Relaxed surfaces of BaSr3O4 (Pm-3m)

Miller indices refer to the conventional cell with roughly a = 5.3 Å. A slab's termination, or an adsorbate's site, needn't be the most stable one. Unless it was free, the lattice is the bulk crystal's, which may come from another functional.

A (100) slab with BaSrO2 beyond the crystal's formula (3 Ba, 10 O and 7 Sr atoms), relaxed in r2SCAN:
20
Lattice="5.2717 0 0 0 5.2717 0 0 0 26.3434" pbc="T T F"
Ba 0 0 7.765
O 2.636 0 8.085
O 0 2.636 8.085
Sr 2.636 2.636 8.105
O 0 0 10.447
Sr 2.636 0 10.549
Sr 0 2.636 10.549
O 2.636 2.636 10.564
Ba 0 0 13.172
O 2.636 0 13.172
O 0 2.636 13.172
Sr 2.636 2.636 13.172
Sr 2.636 0 15.795
Sr 0 2.636 15.795
O 2.636 2.636 15.779
O 0 0 15.897
Sr 2.636 2.636 18.239
O 2.636 0 18.258
O 0 2.636 18.258
Ba 0 0 18.578

A (100) slab with Ba2Sr2O2 beyond the crystal's formula (6 Ba, 18 O and 14 Sr atoms), relaxed in r2SCAN:
38
Lattice="7.4553 0 0 0 7.4553 0 0 0 26.3434" pbc="T T F"
Ba 3.693 3.762 7.661
Ba 0.034 7.421 7.661
Sr 0.094 3.821 8.036
Sr 3.634 7.362 8.036
O 1.864 1.864 8.098
O 1.864 5.591 8.106
O 5.591 5.591 8.098
O 7.44 0.015 10.432
O 3.743 3.713 10.432
Sr 1.864 1.864 10.522
Sr 5.591 5.591 10.522
Sr 5.591 1.864 10.613
O 0.003 3.73 10.556
Sr 1.864 5.591 10.571
O 3.725 7.452 10.556
O 5.591 1.864 13.143
Ba 0 0 13.172
Sr 3.728 0 13.172
O 1.864 1.864 13.172
Sr 0 3.728 13.172
Ba 3.728 3.728 13.172
O 1.864 5.591 13.201
O 5.591 5.591 13.172
Sr 1.864 5.591 15.73
O 3.73 0.003 15.787
Sr 1.864 1.864 15.821
Sr 5.591 1.864 15.772
O 7.452 3.725 15.787
Sr 5.591 5.591 15.821
O 3.713 3.743 15.911
O 0.015 7.44 15.911
O 1.864 1.864 18.246
O 5.591 1.864 18.238
O 5.591 5.591 18.246
Sr 3.821 0.094 18.308
Sr 7.362 3.634 18.308
Ba 7.421 0.034 18.683
Ba 3.762 3.693 18.683

A (100) slab (3 Ba, 12 O and 9 Sr atoms), relaxed in r2SCAN+rVV10 with the first 8 atoms held:
24
Lattice="5.2509 0 0 0 5.2509 0 0 0 28.9272" pbc="T T F"
Ba 0 0 13.151
O 2.625 0 13.151
O 0 2.625 13.151
Sr 2.625 2.625 13.151
O 0 0 15.776
Sr 2.625 0 15.776
Sr 0 2.625 15.776
O 2.625 2.625 15.776
Ba 0 0 7.743
O 2.625 0 8.075
O 0 2.625 8.075
Sr 2.625 2.625 8.094
O 0 0 10.415
Sr 2.625 0 10.533
Sr 0 2.625 10.533
O 2.625 2.625 10.559
Ba 0 0 18.421
O 2.625 0 18.419
O 0 2.625 18.419
Sr 2.625 2.625 18.384
O 2.625 2.625 20.845
Sr 2.625 0 20.982
Sr 0 2.625 20.982
O 0 0 21.068

A (110) slab (3 Ba, 12 O and 9 Sr atoms), relaxed in r2SCAN+rVV10:
24
Lattice="5.2509 0 0 0 7.4259 0 0 0 26.9388" pbc="T T F"
O 0 5.753 8.174
Sr 2.625 5.752 8.174
Ba 0 3.632 9.559
O 2.625 3.947 9.79
Sr 0 7.282 9.966
O 2.625 7.314 9.965
Sr 2.625 1.862 11.546
O 0 1.864 11.572
O 0 5.437 11.597
Sr 2.625 5.49 11.69
O 2.625 0.046 13.469
Sr 0 3.636 13.469
O 2.625 3.639 13.469
Ba 0 7.407 13.469
Sr 2.625 5.49 15.249
O 0 5.437 15.341
O 0 1.864 15.367
Sr 2.625 1.862 15.393
Sr 0 7.282 16.973
O 2.625 7.314 16.974
O 2.625 3.947 17.149
Ba 0 3.632 17.379
O 0 5.753 18.765
Sr 2.625 5.752 18.764

A (310) slab (7 Ba, 28 O and 21 Sr atoms), relaxed in r2SCAN+rVV10 with the first 20 atoms held:
56
Lattice="5.2509 0 0 0 16.6048 0 0 0 27.4234" pbc="T T F"
Ba 0 1.66 12.051
O 2.625 1.66 12.051
Sr 0 9.963 12.051
O 2.625 9.963 12.051
O 0 7.472 12.881
Sr 2.625 7.472 12.881
O 0 15.775 12.881
Sr 2.625 15.775 12.881
Sr 0 4.981 13.712
O 2.625 4.981 13.712
Ba 0 13.284 13.712
O 2.625 13.284 13.712
O 0 2.491 14.542
Sr 2.625 2.491 14.542
O 0 10.793 14.542
Sr 2.625 10.793 14.542
Sr 0 0 15.372
O 2.625 0 15.372
Ba 0 8.302 15.372
O 2.625 8.302 15.372
Sr 2.625 13.937 8.088
O 0 13.968 8.094
Ba 0 11.504 8.565
Sr 0 3.075 8.827
O 2.625 11.676 8.889
O 2.625 3.104 8.97
O 0 0.85 9.567
Sr 2.625 0.846 9.674
O 0 9.182 9.737
Sr 2.625 9.202 9.741
Ba 0 6.688 10.257
O 2.625 14.933 10.321
Sr 0 14.951 10.286
O 2.625 6.819 10.546
O 0 4.172 11.049
Sr 2.625 4.241 11.117
O 0 12.398 11.163
Sr 2.625 12.448 11.261
Sr 2.625 5.804 16.135
O 0 5.774 16.151
Sr 2.625 14.027 16.345
O 0 14.047 16.428
Sr 0 11.543 16.944
O 2.625 11.508 16.855
Ba 0 3.285 17.258
O 2.625 3.409 17.259
O 0 0.653 17.721
Sr 2.625 0.765 17.714
Sr 2.625 9.187 17.797
O 0 9.248 17.865
O 2.625 6.743 18.452
Sr 0 6.807 18.534
O 2.625 15.168 18.483
Ba 0 15.041 18.822
O 0 4.641 19.471
Sr 2.625 4.599 19.46

A (210) slab (5 Ba, 20 O and 15 Sr atoms), relaxed in r2SCAN+rVV10 with the first 16 atoms held:
40
Lattice="5.2509 0 0 0 11.7414 0 0 0 26.3672" pbc="T T F"
O 0 0 11.422
Sr 2.625 0 11.422
Sr 0 5.871 11.422
O 2.625 5.871 11.422
O 0 3.522 12.597
Sr 2.625 3.522 12.597
Ba 0 9.393 12.597
O 2.625 9.393 12.597
Sr 0 1.174 13.771
O 2.625 1.174 13.771
O 0 7.045 13.771
Sr 2.625 7.045 13.771
Ba 0 4.697 14.945
O 2.625 4.697 14.945
O 0 10.567 14.945
Sr 2.625 10.567 14.945
Ba 0 6.905 7.781
O 0 0.783 7.975
Sr 2.625 0.822 7.97
O 2.625 6.835 8.13
Sr 2.625 4.771 9.21
O 0 4.875 9.185
Sr 0 10.54 9.238
O 2.625 10.605 9.266
O 2.625 2.251 10.032
Ba 0 2.374 10.027
O 0 8.139 10.057
Sr 2.625 8.212 10.128
Sr 2.625 2.272 16.208
Sr 0 8.164 16.204
O 2.625 8.184 16.186
O 0 2.354 16.252
Sr 2.625 5.803 17.189
O 2.625 11.523 17.178
O 0 5.81 17.301
Ba 0 11.727 17.433
O 2.625 3.659 18.194
Sr 0 3.715 18.334
O 0 9.397 18.269
Sr 2.625 9.423 18.289

A (310) slab (7 Ba, 28 O and 21 Sr atoms), relaxed in r2SCAN+rVV10 with the first 24 atoms held:
56
Lattice="5.2509 0 0 0 16.6048 0 0 0 26.5931" pbc="T T F"
O 0 7.472 11.221
Sr 2.625 7.472 11.221
O 0 15.775 11.221
Sr 2.625 15.775 11.221
Sr 0 4.981 12.051
O 2.625 4.981 12.051
Ba 0 13.284 12.051
O 2.625 13.284 12.051
O 0 2.491 12.881
Sr 2.625 2.491 12.881
O 0 10.793 12.881
Sr 2.625 10.793 12.881
Sr 0 0 13.712
O 2.625 0 13.712
Ba 0 8.302 13.712
O 2.625 8.302 13.712
O 0 5.812 14.542
Sr 2.625 5.812 14.542
O 0 14.114 14.542
Sr 2.625 14.114 14.542
Ba 0 3.321 15.372
O 2.625 3.321 15.372
Sr 0 11.623 15.372
O 2.625 11.623 15.372
O 0 0.39 7.904
Sr 2.625 0.445 7.917
O 0 8.982 8.082
Sr 2.625 8.975 8.07
Ba 0 6.529 8.525
Sr 0 14.807 8.821
O 2.625 6.688 8.869
O 2.625 14.889 8.924
O 0 12.443 9.586
Sr 2.625 4.254 9.708
Sr 2.625 12.493 9.656
O 0 4.266 9.752
O 2.625 1.671 10.103
Ba 0 1.685 10.168
Sr 0 9.988 10.283
O 2.625 9.988 10.284
Sr 2.625 0.789 16.333
Sr 2.625 9.08 16.346
O 0 0.832 16.413
O 0 9.087 16.462
O 2.625 6.57 16.838
O 2.625 14.86 16.846
Sr 0 6.593 16.93
Ba 0 14.907 17.151
O 0 12.356 17.732
Sr 2.625 12.437 17.696
Sr 2.625 4.256 17.792
O 0 4.256 17.888
O 2.625 1.962 18.473
O 2.625 10.216 18.491
Sr 0 1.987 18.605
Ba 0 10.104 18.826

A (100) slab (4 Ba, 16 O and 12 Sr atoms), relaxed in r2SCAN+rVV10 with the first 8 atoms held:
32
Lattice="5.2509 0 0 0 5.2509 0 0 0 34.1781" pbc="T T F"
O 0 0 15.776
Sr 2.625 0 15.776
Sr 0 2.625 15.776
O 2.625 2.625 15.776
Ba 0 0 18.402
O 2.625 0 18.402
O 0 2.625 18.402
Sr 2.625 2.625 18.402
Ba 0 0 7.756
O 2.625 0 8.093
O 0 2.625 8.093
Sr 2.625 2.625 8.112
O 0 0 10.411
Sr 2.625 0 10.547
Sr 0 2.625 10.547
O 2.625 2.625 10.573
Ba 0 0 13.124
O 2.625 0 13.19
O 0 2.625 13.19
Sr 2.625 2.625 13.189
O 0 0 21.04
Sr 2.625 0 21.024
Sr 0 2.625 21.024
O 2.625 2.625 20.994
Sr 2.625 2.625 23.628
Ba 0 0 23.672
O 2.625 0 23.667
O 0 2.625 23.667
O 2.625 2.625 26.084
Sr 2.625 0 26.227
Sr 0 2.625 26.227
O 0 0 26.318
